Relaxed structures from a DFT study of OH adsorbed on aminated monoclinic HfO2(001), with 3.8 bridging NH2 and 3.8 bridging OH per nm²

They can include metastable forms and reference structures, such as a clean host or a free molecule. Learned potentials proposed many of the starting structures, and made any amorphous part.

A slab (H25Hf32N8O65, net moment 1 μB), relaxed in r2SCAN+rVV10 with the first 40 atoms held:
130
Lattice="10.179 0 0 0 10.3684 0 0 0 29" pbc="T T F"
H 4.284 1.05 5.001
H 9.373 1.047 5
H 4.287 6.232 5
H 9.374 6.232 5.001
H 3.098 2.048 5.49
H 8.188 2.046 5.488
H 3.101 7.231 5.486
H 8.187 7.23 5.488
N 3.767 1.36 5.815
N 8.857 1.359 5.814
N 3.769 6.543 5.813
N 8.856 6.543 5.814
O 4.429 3.962 6.258
O 9.518 3.962 6.258
O 4.428 9.146 6.258
O 9.518 9.146 6.258
H 0.518 0.019 6.366
H 5.608 0.019 6.365
H 0.519 5.203 6.365
H 5.607 5.203 6.369
O 1.145 0.739 6.639
O 6.234 0.739 6.64
O 1.146 5.925 6.638
O 6.234 5.923 6.642
Hf 2.993 4.974 7.156
Hf 8.082 4.974 7.157
Hf 2.992 10.159 7.157
Hf 8.082 10.158 7.157
Hf 5.071 2.413 7.383
Hf 10.161 2.412 7.382
Hf 5.071 7.597 7.383
Hf 10.16 7.596 7.383
O 1.775 3.385 7.637
O 6.864 3.384 7.637
O 1.775 8.568 7.637
O 6.864 8.569 7.637
O 3.574 1.24 8.471
O 8.664 1.239 8.471
O 3.574 6.424 8.47
O 8.663 6.423 8.471
O 4.035 3.897 8.783
O 9.133 3.897 8.772
O 4.038 9.082 8.773
O 9.128 9.079 8.772
O 0.783 1.691 9.326
O 5.871 1.692 9.328
O 0.784 6.874 9.327
O 5.868 6.878 9.331
Hf 2.458 2.78 9.665
Hf 7.553 2.779 9.652
Hf 2.466 7.96 9.655
Hf 7.554 7.958 9.655
Hf 4.695 0.227 10.108
Hf 9.787 0.22 10.105
Hf 4.697 5.408 10.113
Hf 9.799 5.403 10.113
O 1.332 4.306 10.381
O 6.414 4.309 10.356
O 1.319 9.481 10.365
O 6.407 9.485 10.362
O 8.219 1.335 11.04
O 8.225 6.515 11.047
O 3.125 1.341 11.053
O 3.126 6.518 11.053
O 8.718 3.84 11.319
O 3.622 9.023 11.325
O 8.708 9.024 11.327
O 3.628 3.851 11.364
O 0.345 0.87 11.999
O 5.418 0.863 12.013
O 0.349 6.05 12.022
O 5.43 6.05 12.015
Hf 7.143 4.942 12.263
Hf 2.079 4.966 12.303
Hf 2.058 10.132 12.264
Hf 7.135 10.124 12.262
Hf 4.288 2.404 12.736
Hf 9.375 2.395 12.692
Hf 4.286 7.587 12.718
Hf 9.365 7.575 12.714
O 6.007 3.426 12.991
O 0.907 3.457 13.015
O 5.984 8.646 13.033
O 0.876 8.663 13.033
O 2.693 1.276 13.624
O 7.818 1.259 13.595
O 7.786 6.447 13.608
O 2.719 6.488 13.629
O 8.296 3.924 13.885
O 3.187 9.139 13.893
O 8.271 9.107 13.902
O 3.189 3.954 13.993
O 4.989 1.778 14.725
O 10.072 1.79 14.716
O 4.953 7.021 14.743
O 10.026 7.003 14.728
Hf 6.799 2.725 14.949
Hf 1.651 2.768 14.942
Hf 1.658 7.935 14.962
Hf 6.778 7.925 14.997
Hf 3.75 0.221 15.225
Hf 8.85 0.189 15.215
Hf 8.841 5.383 15.224
Hf 3.796 5.471 15.354
O 5.643 4.382 15.56
O 0.539 4.42 15.702
O 0.538 9.645 15.716
O 5.603 9.628 15.692
H 1.158 5.193 15.943
H 1.142 10.348 16.047
H 6.231 10.341 15.98
O 7.429 1.203 16.127
H 6.179 5.038 16.058
O 2.144 6.366 16.106
O 7.435 6.408 16.139
O 2.373 1.327 16.174
N 8.069 3.801 16.548
N 2.984 8.984 16.539
N 8.076 9 16.559
N 3.01 3.746 16.759
H 3.711 8.334 16.825
H 8.725 3.107 16.885
H 8.72 8.291 16.889
H 3.775 3.163 17.084
H 7.54 4.112 17.356
O 4.338 5.652 17.384
H 2.474 9.232 17.379
H 7.556 9.319 17.368
H 2.433 3.96 17.567
H 3.612 6.111 17.823

A slab (H25Hf32N8O65, net moment 1 μB), relaxed in r2SCAN+rVV10 with the first 40 atoms held:
130
Lattice="10.179 0 0 0 10.3684 0 0 0 29" pbc="T T F"
H 4.284 1.05 5.001
H 9.373 1.047 5
H 4.287 6.232 5
H 9.374 6.232 5.001
H 3.098 2.048 5.49
H 8.188 2.046 5.488
H 3.101 7.231 5.486
H 8.187 7.23 5.488
N 3.767 1.36 5.815
N 8.857 1.359 5.814
N 3.769 6.543 5.813
N 8.856 6.543 5.814
O 4.429 3.962 6.258
O 9.518 3.962 6.258
O 4.428 9.146 6.258
O 9.518 9.146 6.258
H 0.518 0.019 6.366
H 5.608 0.019 6.365
H 0.519 5.203 6.365
H 5.607 5.203 6.369
O 1.145 0.739 6.639
O 6.234 0.739 6.64
O 1.146 5.925 6.638
O 6.234 5.923 6.642
Hf 2.993 4.974 7.156
Hf 8.082 4.974 7.157
Hf 2.992 10.159 7.157
Hf 8.082 10.158 7.157
Hf 5.071 2.413 7.383
Hf 10.161 2.412 7.382
Hf 5.071 7.597 7.383
Hf 10.16 7.596 7.383
O 1.775 3.385 7.637
O 6.864 3.384 7.637
O 1.775 8.568 7.637
O 6.864 8.569 7.637
O 3.574 1.24 8.471
O 8.664 1.239 8.471
O 3.574 6.424 8.47
O 8.663 6.423 8.471
O 4.039 3.896 8.771
O 9.128 3.898 8.773
O 4.044 9.082 8.772
O 9.124 9.079 8.785
O 0.78 1.692 9.329
O 5.873 1.69 9.328
O 0.782 6.876 9.328
O 5.871 6.877 9.328
Hf 2.465 2.774 9.654
Hf 7.555 2.776 9.655
Hf 2.464 7.963 9.651
Hf 7.547 7.965 9.667
Hf 4.711 0.219 10.113
Hf 9.787 0.224 10.112
Hf 4.698 5.404 10.104
Hf 9.783 5.412 10.109
O 1.315 4.301 10.362
O 6.409 4.297 10.366
O 1.325 9.493 10.355
O 6.424 9.491 10.383
O 3.136 1.331 11.046
O 3.129 6.519 11.04
O 8.217 1.334 11.05
O 8.214 6.526 11.056
O 3.618 3.84 11.325
O 8.71 3.841 11.325
O 3.629 9.023 11.32
O 8.72 9.036 11.37
O 0.344 0.867 12.011
O 5.437 0.864 12.026
O 0.328 6.049 12.014
O 5.435 6.054 12
Hf 2.045 4.942 12.26
Hf 7.148 4.949 12.267
Hf 2.054 10.125 12.261
Hf 7.171 10.152 12.309
Hf 4.274 2.392 12.711
Hf 9.374 2.401 12.714
Hf 4.289 7.58 12.692
Hf 9.376 7.59 12.743
O 0.895 3.463 13.031
O 5.962 3.48 13.033
O 0.922 8.607 12.989
O 6.001 8.639 13.016
O 2.697 1.263 13.606
O 7.809 1.311 13.62
O 2.73 6.446 13.596
O 7.783 6.459 13.631
O 3.179 3.926 13.896
O 8.277 3.956 13.892
O 3.209 9.111 13.886
O 8.279 9.143 14.008
O 4.921 1.828 14.734
O 10.046 1.833 14.731
O 4.984 6.973 14.718
O 10.081 6.96 14.73
Hf 1.709 7.903 14.949
Hf 6.741 7.954 14.948
Hf 1.684 2.739 14.985
Hf 6.745 2.751 14.96
Hf 3.759 0.195 15.221
Hf 3.759 5.372 15.213
Hf 8.839 5.397 15.235
Hf 8.88 0.3 15.377
O 0.566 9.568 15.566
O 0.516 4.44 15.689
O 5.623 4.466 15.715
O 5.631 9.603 15.698
H 6.252 0.017 15.93
H 1.165 10.28 15.908
H 1.145 5.152 15.98
O 2.305 1.186 16.128
O 7.213 1.17 16.079
H 6.226 5.163 16.055
O 2.339 6.38 16.13
O 7.478 6.527 16.183
N 2.987 3.793 16.547
N 8.063 3.79 16.539
N 3 8.973 16.543
N 8.127 8.976 16.799
H 3.651 3.098 16.868
H 8.744 3.102 16.852
H 3.669 8.284 16.865
H 8.829 8.325 17.136
O 9.386 0.624 17.391
H 7.532 4.037 17.367
H 2.472 4.102 17.364
H 2.482 9.269 17.362
H 7.577 9.282 17.598
H 0.064 0.277 17.663

A slab (H25Hf32N8O65, net moment 1 μB), relaxed in r2SCAN+rVV10 with the first 40 atoms held:
130
Lattice="10.179 0 0 0 10.3684 0 0 0 29" pbc="T T F"
H 4.284 1.05 5.001
H 9.373 1.047 5
H 4.287 6.232 5
H 9.374 6.232 5.001
H 3.098 2.048 5.49
H 8.188 2.046 5.488
H 3.101 7.231 5.486
H 8.187 7.23 5.488
N 3.767 1.36 5.815
N 8.857 1.359 5.814
N 3.769 6.543 5.813
N 8.856 6.543 5.814
O 4.429 3.962 6.258
O 9.518 3.962 6.258
O 4.428 9.146 6.258
O 9.518 9.146 6.258
H 0.518 0.019 6.366
H 5.608 0.019 6.365
H 0.519 5.203 6.365
H 5.607 5.203 6.369
O 1.145 0.739 6.639
O 6.234 0.739 6.64
O 1.146 5.925 6.638
O 6.234 5.923 6.642
Hf 2.993 4.974 7.156
Hf 8.082 4.974 7.157
Hf 2.992 10.159 7.157
Hf 8.082 10.158 7.157
Hf 5.071 2.413 7.383
Hf 10.161 2.412 7.382
Hf 5.071 7.597 7.383
Hf 10.16 7.596 7.383
O 1.775 3.385 7.637
O 6.864 3.384 7.637
O 1.775 8.568 7.637
O 6.864 8.569 7.637
O 3.574 1.24 8.471
O 8.664 1.239 8.471
O 3.574 6.424 8.47
O 8.663 6.423 8.471
O 4.043 3.896 8.776
O 9.123 3.895 8.78
O 4.039 9.082 8.77
O 9.128 9.079 8.774
O 0.786 1.687 9.32
O 5.87 1.694 9.324
O 0.782 6.87 9.318
O 5.877 6.871 9.334
Hf 2.461 7.959 9.646
Hf 2.466 2.774 9.654
Hf 7.546 2.782 9.663
Hf 7.557 7.962 9.663
Hf 4.695 0.225 10.102
Hf 9.784 0.229 10.111
Hf 4.719 5.396 10.119
Hf 9.783 5.41 10.108
O 1.319 4.296 10.36
O 6.417 4.289 10.405
O 1.31 9.481 10.363
O 6.413 9.494 10.351
O 3.132 1.335 11.042
O 3.136 6.513 11.04
O 8.208 1.346 11.053
O 8.213 6.516 11.07
O 3.632 3.835 11.334
O 3.607 9.027 11.313
O 8.709 9.028 11.331
O 8.721 3.859 11.356
O 0.336 0.888 12
O 5.44 0.878 12.001
O 5.433 6.039 12.031
O 0.361 6.066 11.978
Hf 7.153 10.142 12.249
Hf 2.046 4.927 12.258
Hf 7.176 4.953 12.34
Hf 2.044 10.143 12.257
Hf 4.312 2.403 12.722
Hf 9.365 2.43 12.735
Hf 4.243 7.564 12.674
Hf 9.38 7.555 12.729
O 0.915 3.431 13.015
O 0.862 8.701 13.049
O 5.941 8.657 12.971
O 6.007 3.461 13.07
O 2.748 1.262 13.603
O 7.808 1.271 13.625
O 2.679 6.444 13.598
O 7.78 6.475 13.679
O 3.195 3.917 13.895
O 3.181 9.105 13.893
O 8.237 9.123 13.901
O 8.317 3.948 13.986
O 10.094 6.967 14.626
O 10.085 1.73 14.718
O 4.912 6.992 14.689
O 5.001 1.792 14.77
Hf 6.671 7.941 14.867
Hf 1.701 2.706 14.961
Hf 6.816 2.756 15.005
Hf 1.678 7.923 14.975
Hf 3.779 0.188 15.219
Hf 8.877 0.187 15.193
Hf 3.727 5.374 15.212
Hf 8.887 5.521 15.523
O 0.524 4.338 15.629
O 5.601 4.456 15.67
O 5.669 9.62 15.713
O 0.49 9.579 15.782
H 1.124 5.02 16.005
H 6.298 10.344 15.997
O 2.324 1.166 16.123
H 6.17 5.159 16.058
O 2.313 6.388 16.138
H 1.133 10.291 16.052
O 7.482 1.138 16.165
O 7.223 6.566 16.209
N 2.989 3.777 16.539
N 3.016 8.979 16.548
N 7.964 3.797 16.624
N 8.149 8.738 16.647
H 3.678 3.096 16.839
H 3.669 8.268 16.857
H 8.69 3.168 16.954
H 8.872 8.066 16.956
O 9.643 6.317 17.232
H 2.472 4.043 17.369
H 0.403 6.291 17.437
H 2.515 9.283 17.374
H 7.455 4.078 17.455
H 7.56 8.921 17.457
